Relaxed structures from a DFT study of a single Al adatom at a B step (with a triangular microfacet) of Al(111)

They can include metastable forms and reference structures, such as a clean host or a free molecule. Learned potentials proposed many of the starting structures, and made any amorphous part.

A clean slab (Al96), relaxed in r2SCAN+rVV10 with the first 48 atoms held:
96
Lattice="11.284 0 0 0 13.2317 0 0 0 25.3" pbc="T T F"
Al 0 4.811 2
Al 2.821 4.811 2
Al 5.642 4.811 2
Al 8.463 4.811 2
Al 1.411 7.217 2.425
Al 4.231 7.217 2.425
Al 7.053 7.217 2.425
Al 9.874 7.217 2.425
Al 0 9.623 2.851
Al 2.821 9.623 2.851
Al 5.642 9.623 2.851
Al 8.463 9.623 2.851
Al 1.411 12.029 3.276
Al 4.231 12.029 3.276
Al 7.053 12.029 3.276
Al 9.874 12.029 3.276
Al 0 1.203 3.701
Al 2.821 1.203 3.701
Al 5.642 1.203 3.701
Al 8.463 1.203 3.701
Al 1.411 3.609 4.126
Al 4.231 3.609 4.126
Al 7.053 3.609 4.126
Al 9.874 3.609 4.126
Al 0 6.014 4.552
Al 2.821 6.014 4.552
Al 5.642 6.014 4.552
Al 8.463 6.014 4.552
Al 1.411 8.42 4.977
Al 4.231 8.42 4.977
Al 7.053 8.42 4.977
Al 9.874 8.42 4.977
Al 0 10.826 5.402
Al 2.821 10.826 5.402
Al 5.642 10.826 5.402
Al 8.463 10.826 5.402
Al 1.411 0 5.828
Al 4.231 0 5.828
Al 7.053 0 5.828
Al 9.874 0 5.828
Al 0 2.406 6.253
Al 2.821 2.406 6.253
Al 5.642 2.406 6.253
Al 8.463 2.406 6.253
Al 1.411 4.811 6.678
Al 4.231 4.811 6.678
Al 7.053 4.811 6.678
Al 9.874 4.811 6.678
Al 0 7.216 7.147
Al 2.821 7.216 7.147
Al 5.642 7.216 7.147
Al 8.463 7.216 7.147
Al 1.411 9.618 7.545
Al 4.231 9.618 7.545
Al 7.053 9.618 7.545
Al 9.874 9.618 7.545
Al 0 12.042 7.944
Al 2.821 12.042 7.944
Al 5.642 12.042 7.944
Al 8.463 12.042 7.944
Al 1.411 1.231 8.382
Al 4.231 1.231 8.382
Al 7.053 1.231 8.382
Al 9.874 1.231 8.382
Al 0 3.633 8.818
Al 2.821 3.633 8.818
Al 5.642 3.633 8.818
Al 8.463 3.633 8.818
Al 1.411 6.028 9.241
Al 4.231 6.028 9.241
Al 7.053 6.028 9.241
Al 9.874 6.028 9.241
Al 0 8.473 9.765
Al 2.821 8.473 9.765
Al 5.642 8.473 9.765
Al 8.463 8.473 9.765
Al 1.411 10.847 10.11
Al 4.231 10.847 10.11
Al 7.053 10.847 10.11
Al 9.874 10.847 10.11
Al 0 0.004 10.513
Al 2.821 0.004 10.513
Al 5.642 0.004 10.513
Al 8.463 0.004 10.513
Al 1.411 2.369 10.971
Al 4.231 2.369 10.971
Al 7.053 2.369 10.971
Al 9.874 2.369 10.971
Al 0 4.733 11.372
Al 2.821 4.733 11.372
Al 5.642 4.733 11.372
Al 8.463 4.733 11.372
Al 1.411 7.084 11.771
Al 4.231 7.084 11.771
Al 7.053 7.084 11.771
Al 9.874 7.084 11.771

A clean slab (Al96), relaxed in PBEsol with the first 48 atoms held:
96
Lattice="11.3542 0 0 0 13.314 0 0 0 25.4574" pbc="T T F"
Al 0 4.841 2.012
Al 2.839 4.841 2.012
Al 5.677 4.841 2.012
Al 8.516 4.841 2.012
Al 1.419 7.262 2.44
Al 4.258 7.262 2.44
Al 7.096 7.262 2.44
Al 9.935 7.262 2.44
Al 0 9.683 2.868
Al 2.839 9.683 2.868
Al 5.677 9.683 2.868
Al 8.516 9.683 2.868
Al 1.419 12.104 3.296
Al 4.258 12.104 3.296
Al 7.096 12.104 3.296
Al 9.935 12.104 3.296
Al 0 1.21 3.724
Al 2.839 1.21 3.724
Al 5.677 1.21 3.724
Al 8.516 1.21 3.724
Al 1.419 3.631 4.152
Al 4.258 3.631 4.152
Al 7.096 3.631 4.152
Al 9.935 3.631 4.152
Al 0 6.052 4.58
Al 2.839 6.052 4.58
Al 5.677 6.052 4.58
Al 8.516 6.052 4.58
Al 1.419 8.473 5.008
Al 4.258 8.473 5.008
Al 7.096 8.473 5.008
Al 9.935 8.473 5.008
Al 0 10.893 5.436
Al 2.839 10.893 5.436
Al 5.677 10.893 5.436
Al 8.516 10.893 5.436
Al 1.419 0 5.864
Al 4.258 0 5.864
Al 7.096 0 5.864
Al 9.935 0 5.864
Al 0 2.421 6.292
Al 2.839 2.421 6.292
Al 5.677 2.421 6.292
Al 8.516 2.421 6.292
Al 1.419 4.841 6.72
Al 4.258 4.841 6.72
Al 7.096 4.841 6.72
Al 9.935 4.841 6.72
Al 0 7.267 7.184
Al 2.839 7.267 7.184
Al 5.677 7.267 7.184
Al 8.516 7.267 7.184
Al 1.419 9.681 7.589
Al 4.258 9.681 7.589
Al 7.096 9.681 7.589
Al 9.935 9.681 7.589
Al 0 12.121 7.991
Al 2.839 12.121 7.991
Al 5.677 12.121 7.991
Al 8.516 12.121 7.991
Al 1.419 1.248 8.432
Al 4.258 1.248 8.432
Al 7.096 1.248 8.432
Al 9.935 1.248 8.432
Al 0 3.666 8.867
Al 2.839 3.666 8.867
Al 5.677 3.666 8.867
Al 8.516 3.666 8.867
Al 1.419 6.08 9.289
Al 4.258 6.08 9.289
Al 7.096 6.08 9.289
Al 9.935 6.08 9.289
Al 0 8.543 9.823
Al 2.839 8.543 9.823
Al 5.677 8.543 9.823
Al 8.516 8.543 9.823
Al 1.419 10.928 10.173
Al 4.258 10.928 10.173
Al 7.096 10.928 10.173
Al 9.935 10.928 10.173
Al 0 0.021 10.575
Al 2.839 0.021 10.575
Al 5.677 0.021 10.575
Al 8.516 0.021 10.575
Al 1.419 2.403 11.037
Al 4.258 2.403 11.037
Al 7.096 2.403 11.037
Al 9.935 2.403 11.037
Al 0 4.781 11.432
Al 2.839 4.781 11.432
Al 5.677 4.781 11.432
Al 8.516 4.781 11.432
Al 1.419 7.15 11.829
Al 4.258 7.15 11.829
Al 7.096 7.15 11.829
Al 9.935 7.15 11.829

A clean slab (Al96), relaxed in RPBE with the first 48 atoms held:
96
Lattice="11.4993 0 0 0 13.4841 0 0 0 25.7827" pbc="T T F"
Al 0 4.903 2.038
Al 2.875 4.903 2.038
Al 5.75 4.903 2.038
Al 8.625 4.903 2.038
Al 1.437 7.355 2.472
Al 4.312 7.355 2.472
Al 7.187 7.355 2.472
Al 10.062 7.355 2.472
Al 0 9.807 2.905
Al 2.875 9.807 2.905
Al 5.75 9.807 2.905
Al 8.625 9.807 2.905
Al 1.437 12.258 3.338
Al 4.312 12.258 3.338
Al 7.187 12.258 3.338
Al 10.062 12.258 3.338
Al 0 1.226 3.772
Al 2.875 1.226 3.772
Al 5.75 1.226 3.772
Al 8.625 1.226 3.772
Al 1.437 3.677 4.205
Al 4.312 3.677 4.205
Al 7.187 3.677 4.205
Al 10.062 3.677 4.205
Al 0 6.129 4.638
Al 2.875 6.129 4.638
Al 5.75 6.129 4.638
Al 8.625 6.129 4.638
Al 1.437 8.581 5.072
Al 4.312 8.581 5.072
Al 7.187 8.581 5.072
Al 10.062 8.581 5.072
Al 0 11.033 5.505
Al 2.875 11.033 5.505
Al 5.75 11.033 5.505
Al 8.625 11.033 5.505
Al 1.437 0 5.939
Al 4.312 0 5.939
Al 7.187 0 5.939
Al 10.062 0 5.939
Al 0 2.452 6.372
Al 2.875 2.452 6.372
Al 5.75 2.452 6.372
Al 8.625 2.452 6.372
Al 1.437 4.903 6.806
Al 4.312 4.903 6.806
Al 7.187 4.903 6.806
Al 10.062 4.903 6.806
Al 0 7.361 7.277
Al 2.875 7.361 7.277
Al 5.75 7.361 7.277
Al 8.625 7.361 7.277
Al 1.437 9.802 7.682
Al 4.312 9.802 7.682
Al 7.187 9.802 7.682
Al 10.062 9.802 7.682
Al 0 12.281 8.082
Al 2.875 12.281 8.082
Al 5.75 12.281 8.082
Al 8.625 12.281 8.082
Al 1.437 1.273 8.536
Al 4.312 1.273 8.536
Al 7.187 1.273 8.536
Al 10.062 1.273 8.536
Al 0 3.721 8.977
Al 2.875 3.721 8.977
Al 5.75 3.721 8.977
Al 8.625 3.721 8.977
Al 1.437 6.165 9.41
Al 4.312 6.165 9.41
Al 7.187 6.165 9.41
Al 10.062 6.165 9.41
Al 0 8.66 9.962
Al 2.875 8.66 9.962
Al 5.75 8.66 9.962
Al 8.625 8.66 9.962
Al 1.437 11.081 10.282
Al 4.312 11.081 10.282
Al 7.187 11.081 10.282
Al 10.062 11.081 10.282
Al 0 0.029 10.702
Al 2.875 0.029 10.702
Al 5.75 0.029 10.702
Al 8.625 0.029 10.702
Al 1.437 2.437 11.177
Al 4.312 2.437 11.177
Al 7.187 2.437 11.177
Al 10.062 2.437 11.177
Al 0 4.839 11.576
Al 2.875 4.839 11.576
Al 5.75 4.839 11.576
Al 8.625 4.839 11.576
Al 1.437 7.232 11.993
Al 4.312 7.232 11.993
Al 7.187 7.232 11.993
Al 10.062 7.232 11.993
